Relaxed structures from a DFT study of the bcc W(110) / one sheet of 2H-MoS2 / bcc W(110) junction

They can include metastable forms and reference structures, such as a clean host or a free molecule. Learned potentials proposed many of the starting structures, and made any amorphous part.

The stack (Mo5S10W60), relaxed in r2SCAN+rVV10 under constraints:
75
Lattice="5.4859 0 0 -2.7429 7.8383 0 0 0 39" pbc="T T F"
W 0.914 1.306 6.5
W 3.657 1.306 6.5
W 0 3.919 6.5
W 2.743 3.919 6.5
W -0.914 6.532 6.5
W 1.829 6.532 6.5
W 0 0 8.723
W 2.743 0 8.723
W -0.914 2.613 8.723
W 1.829 2.613 8.723
W -1.829 5.226 8.723
W 0.914 5.226 8.723
W 0.918 1.305 10.947
W 3.655 1.309 10.953
W 0.006 3.916 10.951
W 2.741 3.922 10.95
W -0.914 6.535 10.956
W 1.828 6.534 10.95
W -0.914 2.616 13.145
W 5.473 0.002 13.176
W 1.838 2.622 13.182
W 0.917 5.238 13.174
W 3.649 5.213 13.167
W -0.006 7.829 13.184
W 0.839 1.305 15.343
W 0.045 3.947 15.318
W 3.659 1.347 15.382
W 2.759 3.913 15.371
W -0.947 6.521 15.371
W 1.871 6.526 15.391
S 0.456 7.482 17.086
S 3.387 2.603 17.539
S 3.104 5.947 17.528
S 0.449 4.169 17.692
S 0.599 1.109 17.803
Mo 2.55 0.911 19.104
Mo 2.393 4.228 19.133
Mo -0.463 5.831 19.177
Mo -0.413 2.626 19.302
Mo 2.551 7.412 19.484
S 0.594 4.303 20.717
S 3.134 2.559 20.82
S 0.521 7.267 20.76
S 3.369 5.618 20.866
S 0.44 1.217 21.286
W 1.86 2.128 23.04
W 4.514 2.155 23.067
W 0.884 4.691 23.108
W 3.656 4.79 23.133
W 0.054 7.323 23.136
W 2.761 7.34 23.058
W 0.91 0.814 25.249
W 3.664 0.838 25.263
W -0.004 3.425 25.274
W 2.734 3.436 25.3
W -0.914 6.044 25.297
W 1.828 6.053 25.295
W 1.824 2.127 27.494
W 4.572 2.127 27.498
W 0.907 4.746 27.505
W 3.654 4.741 27.502
W -0.007 7.359 27.504
W 2.738 7.356 27.494
W 0.909 0.824 29.728
W 3.652 0.824 29.728
W -0.005 3.437 29.728
W 2.738 3.437 29.728
W -0.919 6.049 29.728
W 1.824 6.049 29.728
W 1.824 2.13 31.951
W 4.567 2.13 31.951
W 0.909 4.743 31.951
W 3.652 4.743 31.951
W -0.005 7.356 31.951
W 2.738 7.356 31.951

The stack (Mo5S10W60), relaxed in r2SCAN+rVV10 under constraints:
75
Lattice="5.4859 0 0 -2.7429 7.8383 0 0 0 39" pbc="T T F"
W 0.914 1.306 6.5
W 3.657 1.306 6.5
W 0 3.919 6.5
W 2.743 3.919 6.5
W -0.914 6.532 6.5
W 1.829 6.532 6.5
W 0 0 8.723
W 2.743 0 8.723
W -0.914 2.613 8.723
W 1.829 2.613 8.723
W -1.829 5.226 8.723
W 0.914 5.226 8.723
W 3.658 1.303 10.946
W -0.002 3.919 10.949
W 2.745 3.915 10.947
W 0.914 1.306 10.957
W -0.919 6.535 10.952
W 1.827 6.535 10.957
W 0 0.009 13.199
W 1.825 2.608 13.158
W 4.568 2.615 13.159
W -1.828 5.235 13.172
W 0.916 5.225 13.151
W -0.015 7.829 13.19
W 3.596 1.333 15.326
W -0.009 3.87 15.315
W 2.772 3.965 15.337
W 0.895 1.32 15.41
W -0.872 6.515 15.382
W 1.799 6.528 15.388
S -2.31 7.461 17.184
S 0.272 2.982 17.564
S 0.473 6.083 17.57
S 3.177 1.318 17.741
S 3.123 4.359 17.715
Mo 1.16 1.23 18.999
Mo -1.466 6.108 19.148
Mo 1.292 4.462 19.203
Mo 4.06 2.828 19.337
Mo 1.282 7.626 19.343
S 0.53 2.817 20.726
S 3.094 4.568 20.829
S 0.308 5.955 20.762
S -2.261 7.625 20.803
S 3.222 1.11 21.292
W 1.819 0.187 23.067
W 4.634 0.174 23.069
W 0.881 2.828 23.124
W 3.656 2.819 23.054
W 2.761 5.361 23.123
W 0.055 5.458 23.117
W 0.007 1.479 25.265
W 2.763 1.498 25.252
W -0.896 4.097 25.293
W 1.846 4.106 25.295
W -1.805 6.715 25.298
W 0.941 6.723 25.278
W 1.851 0.187 27.494
W 4.59 0.186 27.5
W 0.939 2.793 27.506
W 3.681 2.795 27.496
W 0.025 5.405 27.504
W 2.765 5.41 27.503
W 0.022 1.489 29.729
W 2.765 1.489 29.729
W -0.892 4.101 29.729
W 1.851 4.101 29.729
W -1.807 6.714 29.729
W 0.936 6.714 29.729
W 1.851 0.182 31.951
W 4.594 0.182 31.951
W 0.936 2.795 31.951
W 3.679 2.795 31.951
W 0.022 5.408 31.951
W 2.765 5.408 31.951

The stack (Mo5S10W60), relaxed in r2SCAN+rVV10 under constraints:
75
Lattice="5.4859 0 0 -2.7429 7.8383 0 0 0 39" pbc="T T F"
W 0.914 1.306 6.5
W 3.657 1.306 6.5
W 0 3.919 6.5
W 2.743 3.919 6.5
W -0.914 6.532 6.5
W 1.829 6.532 6.5
W 0 0 8.723
W 2.743 0 8.723
W -0.914 2.613 8.723
W 1.829 2.613 8.723
W -1.829 5.226 8.723
W 0.914 5.226 8.723
W 2.743 3.922 10.95
W -0.91 6.531 10.947
W 0.921 1.303 10.951
W 3.655 1.309 10.951
W 0.001 3.922 10.956
W 1.827 6.535 10.953
W 0 0.003 13.146
W 2.752 0.009 13.181
W 1.831 2.625 13.174
W 4.563 2.6 13.167
W 0.908 5.216 13.184
W 3.644 5.227 13.176
W 0.959 1.335 15.318
W -0.989 6.531 15.342
W 3.673 1.302 15.371
W -0.031 3.91 15.371
W 2.786 3.915 15.391
W 1.83 6.573 15.382
S 1.372 4.867 17.091
S 4.019 3.334 17.526
S 1.561 7.83 17.536
S 1.365 1.557 17.691
S -1.229 6.337 17.8
Mo 3.31 1.614 19.131
Mo 0.721 6.144 19.104
Mo 0.454 3.223 19.173
Mo 0.502 0.014 19.301
Mo 3.465 4.804 19.482
S 1.51 1.693 20.714
S 1.436 4.659 20.758
S 1.308 7.789 20.823
S 4.285 3.009 20.862
S -1.387 6.445 21.283
W 0.032 7.356 23.039
W 1.799 2.082 23.105
W 4.572 2.181 23.13
W 0.969 4.714 23.134
W 3.675 4.731 23.056
W 2.686 7.383 23.064
W -0.918 6.043 25.247
W 0.911 0.816 25.272
W 3.65 0.827 25.297
W 0.001 3.434 25.294
W 2.743 3.443 25.292
W 1.836 6.067 25.261
W 1.821 2.136 27.503
W 4.569 2.132 27.5
W 0.908 4.749 27.502
W 3.653 4.746 27.492
W -0.004 7.356 27.492
W 2.744 7.355 27.496
W 0.91 0.827 29.726
W 3.653 0.827 29.726
W -0.004 3.44 29.726
W 2.739 3.44 29.726
W -0.918 6.052 29.726
W 1.824 6.052 29.726
W 1.824 2.133 31.948
W 4.567 2.133 31.948
W 0.91 4.746 31.948
W 3.653 4.746 31.948
W -0.004 7.359 31.948
W 2.739 7.359 31.948

One of the parted halves (Mo5S10W30), relaxed in r2SCAN+rVV10 with the first 12 atoms held:
45
Lattice="5.4859 0 0 -2.7429 7.8383 0 0 0 39" pbc="T T F"
W 0.914 1.306 6.5
W 3.657 1.306 6.5
W 0 3.919 6.5
W 2.743 3.919 6.5
W -0.914 6.532 6.5
W 1.829 6.532 6.5
W 0 0 8.723
W 2.743 0 8.723
W -0.914 2.613 8.723
W 1.829 2.613 8.723
W -1.829 5.226 8.723
W 0.914 5.226 8.723
W 3.658 1.303 10.947
W 2.744 3.92 10.95
W 0.915 1.307 10.952
W 0.001 3.92 10.951
W -0.918 6.535 10.952
W 1.828 6.532 10.958
W 0.002 0.008 13.197
W -0.916 2.619 13.151
W 1.824 2.603 13.163
W -1.818 5.232 13.173
W 0.918 5.233 13.174
W -0.013 7.824 13.173
W 3.602 1.32 15.302
W 0.008 3.858 15.335
W 2.784 3.97 15.328
W 0.886 1.3 15.37
W -0.877 6.52 15.413
W 1.838 6.542 15.374
S -2.31 7.454 17.374
S 0.345 2.965 17.605
S 0.404 5.993 17.566
S 3.211 1.321 17.668
S 3.088 4.357 17.709
Mo 1.31 1.284 19.136
Mo -1.446 5.96 19.221
Mo 1.306 7.564 19.212
Mo 4.054 2.847 19.286
Mo 1.293 4.454 19.275
S -2.347 7.572 20.712
S 3.086 1.25 20.77
S 0.426 2.82 20.78
S 3.132 4.436 20.83
S 0.369 6.023 20.794

One of the parted halves (W30), relaxed in r2SCAN+rVV10 with the first 12 atoms held:
30
Lattice="5.4859 0 0 -2.7429 7.8383 0 0 0 39" pbc="T T F"
W 0.022 1.489 29.729
W 2.765 1.489 29.729
W -0.892 4.101 29.729
W 1.851 4.101 29.729
W -1.807 6.714 29.729
W 0.936 6.714 29.729
W 1.851 0.182 31.951
W 4.594 0.182 31.951
W 0.936 2.795 31.951
W 3.679 2.795 31.951
W 0.022 5.408 31.951
W 2.765 5.408 31.951
W 1.852 0.183 23.126
W 4.595 0.183 23.126
W 0.938 2.796 23.126
W 3.681 2.796 23.126
W 0.023 5.408 23.126
W 2.766 5.408 23.126
W 0.023 1.489 25.271
W 2.766 1.489 25.271
W -0.891 4.102 25.271
W 1.852 4.102 25.271
W -1.806 6.715 25.271
W 0.937 6.715 25.271
W 1.851 0.183 27.502
W 4.594 0.183 27.502
W 0.937 2.796 27.502
W 3.68 2.795 27.502
W 0.023 5.408 27.502
W 2.766 5.408 27.502
